Relaxed structures: amorphous Hf80Y11Ti9 oxide

A learned potential made each cell by melting and quenching, and DFT then relaxed it at 0 K.

A cell of the glass, with its volume free (Hf27O66Ti3Y4), relaxed in r2SCAN+rVV10:
100
Lattice="10.7365 0 0 0 10.7365 0 0 0 10.7365" pbc="T T T"
O 6.605 3.779 0.243
O 7.075 8.854 0.197
Hf 7.821 0.044 0.326
Hf 2.048 0.327 0.321
O 3.762 4.521 0.268
O 1.244 4.292 0.359
O 5.922 0.729 0.638
O 8.705 1.91 0.651
O 8.649 5.297 0.82
Hf 2.451 6.066 0.786
O 6.301 6.466 0.79
O 9.359 7.656 0.832
Y 5.148 8.423 1.194
O 0.563 9.939 1.164
Hf 5.242 4.957 1.507
Hf 8.174 3.493 1.628
O 3.356 0.171 1.872
O 1.053 1.562 2.009
Hf 4.755 1.66 2.021
Ti 1.286 3.41 2.039
O 4.042 6.531 2.036
O 0.839 7.084 1.951
O 8.682 10.237 1.996
O 10.262 4.08 2.332
Hf 9.741 6.279 2.288
O 6.233 3.106 2.545
O 3.381 2.997 2.607
O 2.078 5.029 2.597
Hf 10.318 0.199 2.813
O 3.141 8.542 3.066
O 6.157 8.632 3.218
O 8.153 4.457 3.582
O 5.096 5.104 3.731
O 4.893 0.745 3.759
O 9.525 1.93 3.779
O 9.108 7.513 3.78
Hf 1.452 7.735 3.754
O 1.04 9.828 3.845
Hf 3.041 10.458 3.812
Hf 3.137 4.361 4.201
O 0.094 5.898 4.224
O 1.248 3.249 4.315
Hf 10.015 3.932 4.427
Y 4.687 7.399 4.399
Hf 7.686 8.756 4.51
O 9.219 10.21 4.485
Hf 6.448 3.827 4.645
O 2.7 6.415 4.754
O 7.014 1.996 5.238
O 2.586 0.982 5.433
O 4.57 3.15 5.387
O 3.883 9.433 5.353
Hf 8.701 1.04 5.541
O 6.613 7.264 5.467
Ti 10.028 6.919 5.779
O 0.94 7.93 5.811
Y 5.179 0.743 5.944
O 9.093 5.212 5.918
O 7.081 10.152 6.037
O 10.025 2.804 6.186
O 2.469 4.335 6.158
Hf 1.53 2.446 6.383
O 8.843 8.149 6.381
O 4.471 6.061 6.545
O 6.62 4.365 6.584
Hf 2.262 6.297 6.879
Y 2.208 9.948 6.897
Hf 6.405 6.345 7.246
Hf 4.36 4.04 7.306
O 0.25 6.035 7.318
O 9.102 0.362 7.372
O 0.818 0.843 7.374
Hf 9.702 4.472 7.685
O 3.035 2.524 7.835
O 2.92 7.996 7.754
O 4.115 10.7 7.768
Hf 8.036 9.432 7.95
O 5.563 2.411 8.287
O 0.589 3.386 8.266
O 2.79 5.071 8.501
O 6.746 7.848 8.487
O 8.73 2.872 8.626
O 5.509 5.094 8.707
O 8.117 5.476 8.658
Hf 10.212 1.431 8.775
O 6.846 0 9.024
O 9.242 8.126 9.042
Hf 6.907 3.717 9.053
Hf 4.958 0.677 9.386
O 1.477 9.792 9.4
Ti 2.878 8.377 9.52
Hf 2.338 3.362 9.61
O 9.484 10.521 9.824
O 1.028 1.732 10.066
O 1.384 7.345 10.171
Hf 7.839 7.05 10.316
O 3.862 7.239 10.443
Hf 10.618 8.739 10.392
O 3.84 9.838 10.354
O 3.578 1.84 10.541

A cell of the glass, with its volume free (Hf27O66Ti3Y4), relaxed in r2SCAN+rVV10:
100
Lattice="10.7395 0 0 0 10.7395 0 0 0 10.7395" pbc="T T T"
O 2.331 6.595 0.046
O 3.901 1.555 0.238
O 6.259 10.442 0.18
O 9.715 9.015 0.28
O 7.248 5.842 0.403
Hf 8.681 7.306 0.51
O 6.399 2.415 0.572
O 1.341 4.177 0.666
Hf 2.11 2.316 0.839
Hf 3.5 8.388 0.928
O 0.052 1.676 0.983
O 4.711 6.821 1.031
O 1.396 8.724 1.156
Hf 7.563 4.017 1.413
O 9.542 4.704 1.486
Hf 2.998 5.365 1.594
O 8.637 0.297 1.728
Hf 6.569 0.715 1.81
O 7.359 8.206 1.889
O 5.599 4.599 2.017
O 4.399 9.811 2.014
O 1.977 0.754 2.216
Hf 6.186 6.614 2.411
O 9.716 7.328 2.405
O 2.982 3.43 2.467
O 2.891 7.425 2.616
O 1.206 5.723 2.938
Ti 3.57 0.31 3.023
Hf 10.656 1.012 2.963
O 4.962 1.51 2.988
O 7.181 2.594 3.02
Hf 0.871 7.902 2.982
O 7.745 5.481 3.09
Hf 8.543 9.167 3.221
O 10.534 9.739 3.224
Hf 9.803 5.316 3.408
O 0.089 3.48 3.649
Hf 4.967 3.467 3.555
O 3.869 5.327 3.698
O 7.004 10.501 3.769
O 5.48 7.597 3.976
O 9.18 1.272 4.368
Hf 2.005 4.299 4.445
O 1.037 1.378 4.54
Hf 3.568 7.182 4.573
O 1.886 8.411 4.687
O 3.417 10.5 4.671
O 10.443 6.753 4.846
Hf 7.167 1.618 4.934
O 8.191 8.178 4.855
O 3.506 3.065 5.025
O 6.002 3.311 5.339
O 9.091 4.554 5.254
Hf 10.126 2.732 5.506
O 2.272 6.007 5.644
Y 6.238 8.986 5.764
Hf 1.794 0.049 5.888
O 5.67 0.841 6.011
O 1.006 3.775 6.114
Hf 8.635 6.424 6.223
O 0.228 9.502 6.168
O 4.252 8.004 6.271
Hf 0.86 7.552 6.361
O 8.34 2.115 6.63
Hf 4.594 2.461 6.709
O 6.855 7.041 6.849
O 0.291 1.371 6.907
O 2.845 1.431 7.069
O 7.59 9.878 7.23
O 9.907 7.347 7.391
O 2.55 9.643 7.392
Y 9.603 10.544 7.424
Hf 1.402 2.877 7.923
O 3.419 3.824 7.898
O 8.346 5.055 7.865
Ti 3.674 8.293 7.972
O 1.885 7.272 8.233
Hf 8.148 3.183 8.431
O 5.05 9.48 8.405
O 5.08 1.645 8.633
O 10.164 3.032 8.672
O 4.456 6.679 8.672
O 1.106 4.739 8.803
Y 6.575 6.133 8.839
O 6.222 3.866 8.932
Y 3.329 0.345 9.046
Hf 2.935 5.438 9.085
Hf 6.861 9.835 9.136
O 0.251 10.053 9.22
O 8.418 0.617 9.311
O 1.762 1.832 9.62
O 7.521 8.045 9.667
O 2.904 9.044 9.871
Hf 0.848 8.199 9.994
Ti 5.063 2.83 10.105
O 10.29 6.526 10.237
Hf 10.425 4.46 10.31
O 8.54 3.496 10.404
O 3.83 4.28 10.597
Hf 9.798 0.238 10.66

A cell of the glass, with its volume free (Hf28O68Ti3Y4), relaxed in r2SCAN+rVV10:
103
Lattice="10.8157 0 0 0 10.8157 0 0 0 10.8157" pbc="T T T"
O 4.111 9.611 0.03
O 4.299 6.241 0.178
O 9.705 4.766 0.285
Hf 8.736 8.992 0.264
Hf 1.947 2.197 0.547
O 1.75 10.747 0.455
O 6.734 9.566 0.68
Y 5.921 3.846 0.939
Hf 5.285 7.951 0.897
Hf 2.654 5.338 1.045
O 9.074 10.796 1.091
O 7.95 2.943 1.158
O 1.017 4.064 1.173
O 8.489 7.146 1.228
O 0.037 1.835 1.414
O 10.508 8.776 1.354
Y 7.109 0.889 1.54
O 3.739 3.258 1.539
Hf 3.181 10.164 1.791
Hf 0.143 10.71 1.83
O 1.466 6.83 1.876
Hf 9.73 3.461 1.968
O 3.778 8.295 2.245
O 2.459 1.242 2.359
Hf 10.369 7.016 2.392
O 4.858 0.102 2.55
O 6.351 7.928 2.638
O 5.982 5.162 2.717
O 9.253 5.319 2.865
O 3.333 5.652 2.941
O 6.033 2.417 3.027
Hf 7.487 6.369 3.093
O 1.672 9.525 3.139
Hf 4.06 1.948 3.442
O 7.497 10.702 3.491
O 8.73 2.523 3.63
Hf 2.453 7.422 3.69
O 10.438 0.209 3.786
O 0.416 3.208 3.761
O 9.194 8.092 3.824
O 0.541 6.598 4.23
Y 5.572 9.412 4.204
Hf 4.687 5.417 4.38
Ti 8.822 9.921 4.422
O 4.36 7.459 4.585
O 3.775 3.563 4.68
O 3.022 0.701 4.835
Hf 7.123 1.912 4.764
Ti 10.202 2.158 4.795
O 6.638 6.18 4.945
O 5.47 0.857 5.081
Hf 1.341 10.416 5.101
Y 1.564 4.212 5.408
O 2.885 5.927 5.517
O 1.936 8.487 5.491
O 8.607 0.748 5.627
O 7.425 9.115 5.588
O 10.292 9.578 5.832
O 0.673 1.384 5.897
Hf 10.452 7.513 5.87
O 8.99 6.055 5.966
O 10.138 3.48 6.121
O 4.437 9.346 6.118
O 7.14 3.194 6.322
Hf 4.164 0.414 6.627
Hf 7.347 7.235 6.567
Hf 3.48 7.563 6.723
Hf 8.691 4.345 7.151
O 0.884 6.871 7.241
O 2.2 10.798 7.248
O 5.444 7.197 7.261
O 8.998 8.169 7.337
Hf 8.67 10.258 7.39
O 4.68 2.258 7.459
O 1.756 3.353 7.473
O 6.8 0.388 7.77
Hf 0.919 1.444 8.014
O 3.771 5.497 8.036
O 9.944 0.679 8.079
O 7.395 5.872 8.193
Hf 6.514 2.305 8.497
Hf 3.525 3.578 8.463
O 4.401 10.437 8.5
O 9.982 5.193 8.562
O 2.858 8.256 8.571
O 8.141 3.317 8.791
Hf 0.856 7.669 9.038
Hf 5.435 6.096 9.1
O 0.906 9.663 9.219
O 8.08 9.695 9.29
O 2.642 1.364 9.417
O 5.387 3.873 9.424
Ti 2.704 10.14 9.36
Hf 6.067 10.112 9.542
O 5.878 7.995 9.71
O 0.414 2.448 9.754
O 9.734 7.608 9.849
Hf 0.466 4.4 9.859
Hf 8.583 5.952 10.013
O 2.589 3.907 10.188
O 1.478 6.183 10.197
O 6.187 1.261 10.276
O 6.756 5.679 10.773

A cell of the glass, with its volume free (Hf28O68Ti3Y4), relaxed in r2SCAN+rVV10:
103
Lattice="10.8115 0 0 0 10.8115 0 0 0 10.8115" pbc="T T T"
O 10.617 10.263 0
Hf 9.556 8.19 0.134
O 7.957 9.379 0.053
O 5.572 10.643 0.115
Hf 9.481 4.876 0.392
O 2.923 8.415 0.53
Hf 1.737 3.922 0.647
Hf 10.397 1.376 0.805
Hf 5.078 2.529 0.764
O 2.794 5.794 0.824
O 5.918 6.994 1.056
Hf 3.821 10.22 1.083
O 10.513 3.366 1.487
O 8.687 6.623 1.501
O 7.877 4.056 1.618
O 3.739 1.321 1.703
Hf 1.575 7.293 1.691
O 0.448 5.6 1.779
Y 7.033 10.391 1.794
O 5.029 4.223 1.913
O 8.855 0.942 2.098
O 6.347 1.635 2.084
Hf 6.59 5.597 2.209
O 10.574 8.344 2.156
O 0.663 0.961 2.493
O 5.154 9.386 2.481
O 2.21 3.471 2.619
O 2.659 9.965 2.785
Hf 7.89 2.539 2.997
O 8.359 9.278 3.35
O 2.506 7.468 3.442
Y 2.531 1.28 3.527
Hf 0.418 4.291 3.457
Hf 9.196 7.291 3.464
Y 10.462 10.334 3.632
O 5.224 6.096 3.735
Hf 4.136 4.351 3.826
O 7.73 5.973 3.843
O 9.467 3.387 3.97
Hf 3.928 8.859 4.013
O 6.352 3.379 4.141
O 10.7 6.183 4.239
O 2.358 5.115 4.488
O 8.716 0.802 4.704
O 5.961 0.195 5.007
O 3.634 2.694 4.962
O 5.906 8.41 5.047
O 0.741 3.246 5.19
O 0.763 8.897 5.202
Hf 7.578 9.857 5.207
O 3.359 10.497 5.197
O 8.396 7.864 5.341
O 0.591 0.704 5.369
Hf 6.48 6.56 5.428
Hf 1.52 6.901 5.386
Hf 9.846 2.185 5.723
O 3.303 7.917 5.826
O 5.027 4.758 5.861
Ti 6.301 3.266 6.025
O 8.056 3.185 6.29
Hf 2.354 3.697 6.321
Ti 4.81 0.421 6.45
Hf 1.669 10.261 6.482
O 8.819 9.84 6.844
O 2.144 5.59 6.89
O 0.029 6.95 6.943
O 8.007 6.061 6.951
O 5.832 1.817 7.076
O 5.48 6.655 7.319
Hf 9.098 7.85 7.295
O 3.148 0.746 7.39
O 5.273 9.769 7.487
O 9.45 1.686 7.59
O 1.258 2.86 7.75
Hf 4.091 8.046 7.7
O 3.709 3.457 7.922
O 6.409 4.162 7.871
Ti 4.677 4.97 8.049
O 2.124 8.661 8.033
O 0.783 0.076 8.286
O 7.433 0.321 8.639
O 7.433 7.963 8.625
Hf 9.511 0.064 8.735
Hf 7.607 2.448 8.685
Y 1.066 6.245 8.722
Hf 7.384 5.835 8.82
O 3.388 6.355 8.88
O 10.043 8.822 8.918
Hf 2.462 1.918 9.001
Hf 6.46 9.606 9.402
O 8.363 4.179 9.624
O 4.801 8.41 9.594
O 5.556 5.464 9.734
Hf 1.411 9.496 9.748
O 9.184 6.501 9.806
O 6.169 2.415 9.991
O 9.067 1.583 10.088
O 0.438 4.738 10.115
O 2.801 0.045 10.152
O 1.129 2.124 10.531
O 3.389 3.172 10.486
O 0.74 7.654 10.55
Hf 4.312 6.795 10.73

A cell of the glass, with its volume free (Hf27O65Ti4Y2), relaxed in r2SCAN+rVV10:
98
Lattice="10.6498 0 0 0 10.6498 0 0 0 10.6498" pbc="T T T"
O 5.453 6.324 0.132
Y 3.562 7.562 0.359
Hf 2.986 0.275 0.495
O 9.577 7.078 0.454
Y 5.416 3.438 0.557
O 10.583 4.712 0.614
Hf 2.001 3.993 0.661
Hf 7.433 6.567 0.777
O 4.487 9.465 0.939
O 8.182 0.13 1.135
O 1.837 2.038 1.064
O 2.199 6.1 1.197
O 4.376 1.463 1.351
O 6.862 4.926 1.776
O 3.851 4.207 1.981
Hf 0.287 6.224 1.985
O 1.89 10.271 2.107
O 0.133 8.336 2.177
O 7.245 7.98 2.298
O 9.937 1.988 2.433
O 6.348 2.495 2.471
O 1.137 4.318 2.673
O 3.587 7.706 2.745
Hf 5.357 8.978 2.73
Hf 8.026 1.132 2.784
Hf 1.173 1.374 2.902
O 9.326 5.744 3.025
O 6.294 0.039 3.069
Hf 3.319 5.633 3.229
Hf 4.778 1.418 3.33
Hf 9.969 3.78 3.506
Hf 9.024 8.333 3.503
Hf 6.574 4.203 3.617
O 2.889 2.059 3.734
Hf 1.921 8.861 3.773
O 1.464 6.612 3.895
O 3.927 10.146 3.86
O 8.826 10.244 3.917
O 8.189 3.004 3.992
O 5.233 5.807 4.03
O 1.139 0.036 4.48
O 0.566 2.627 4.697
O 5.227 3.012 4.747
O 5.558 8.424 4.682
O 10.618 8.528 4.746
O 2.735 4.607 4.882
O 8.205 7.229 4.998
O 10.033 4.674 5.389
Hf 2.486 2.611 5.637
O 7.147 4.91 5.564
Ti 1.236 5.597 5.6
Hf 6.234 6.87 5.649
O 2.696 8.533 5.632
O 5.938 0.377 5.731
Hf 10.376 10.205 5.844
O 9.256 1.311 5.924
Hf 4.45 9.638 5.976
O 3.382 0.81 6.287
Ti 8.99 6.043 6.324
Hf 5.617 3.829 6.591
O 10.549 6.79 6.641
O 8.569 9.525 6.707
Hf 7.506 0.698 6.755
Hf 10.244 2.899 6.787
O 1.351 4.037 6.83
O 4.991 5.754 6.868
O 2.337 6.266 6.877
O 1.092 1.57 6.997
O 7.082 2.627 7.228
O 3.774 3.279 7.175
O 5.794 8.274 7.244
O 7.676 6.723 7.51
O 0.893 9.695 7.461
Ti 2.366 0.38 7.797
Hf 2.062 8.033 7.782
O 9.414 4.574 7.855
O 3.489 9.463 7.873
Hf 2.907 4.762 8.252
Ti 7.722 8.79 8.301
O 9.318 2.048 8.516
O 7.16 10.585 8.611
O 6.009 4.44 8.715
Hf 5.711 6.535 8.716
Hf 7.859 3.556 8.934
O 3.616 6.774 8.9
O 0.642 7.361 9.189
O 2.896 1.096 9.308
O 1.269 4.58 9.331
O 9.158 9.214 9.366
Hf 10.195 5.682 9.545
O 7.012 7.819 9.725
Hf 8.742 0.607 9.984
O 3.6 3.991 10.007
O 8.196 5.245 10.014
O 2.121 9.094 10.254
O 7.4 2.339 10.374
O 10.619 0.193 10.563
Hf 0.132 8.89 10.648
